Relaxed structures from a DFT study of gaseous IrCl(PF3)2; name: chlorobis(trifluorophosphine)iridium

They can include metastable forms and fragments. An ion may have rearranged or come apart. Learned potentials proposed many of the starting structures.

The neutral form of IrCl(PF3)2 (1 Cl, 6 F, 1 Ir and 2 P atoms, singlet), relaxed in ωB97X-D3(BJ):
10
pbc="F F F"
Ir 0.945 0.168 0.893
Cl 2.552 0.443 2.416
F 0.48 0.093 -2.26
P 0.437 0.969 -0.98
F 1.374 2.119 -1.436
F -0.935 1.655 -1.226
F -2.184 -0.393 0.631
P -0.767 -1.026 0.668
F -0.925 -1.995 -0.535
F -0.978 -2.033 1.83

The cation of IrCl(PF3)2 (1 Cl, 6 F, 1 Ir and 2 P atoms, charge +1, doublet), relaxed in ωB97X-D3(BJ):
10
pbc="F F F"
Ir 0.311 -1.284 -0.208
Cl 0.265 -2.743 -1.847
F -1.003 1.159 -1.61
P -1.314 0.041 -0.623
F -2.526 -0.642 -1.238
F -1.914 0.795 0.565
F 1.184 1.743 0.441
P 1.3 0.315 0.985
F 0.885 0.493 2.448
F 2.813 0.122 1.086

The anion of IrCl(PF3)2 (1 Cl, 6 F, 1 Ir and 2 P atoms, charge -1, doublet), relaxed in ωB97X-D3(BJ):
10
pbc="F F F"
Ir 0.936 0.043 0.875
Cl 2.595 0.076 2.517
F 1.01 0.214 -2.353
P 0.676 0.971 -0.994
F 1.38 2.341 -1.416
F -0.773 1.433 -1.461
F -2.279 -0.19 0.878
P -0.902 -0.975 0.768
F -1.303 -1.752 -0.561
F -1.34 -2.161 1.745
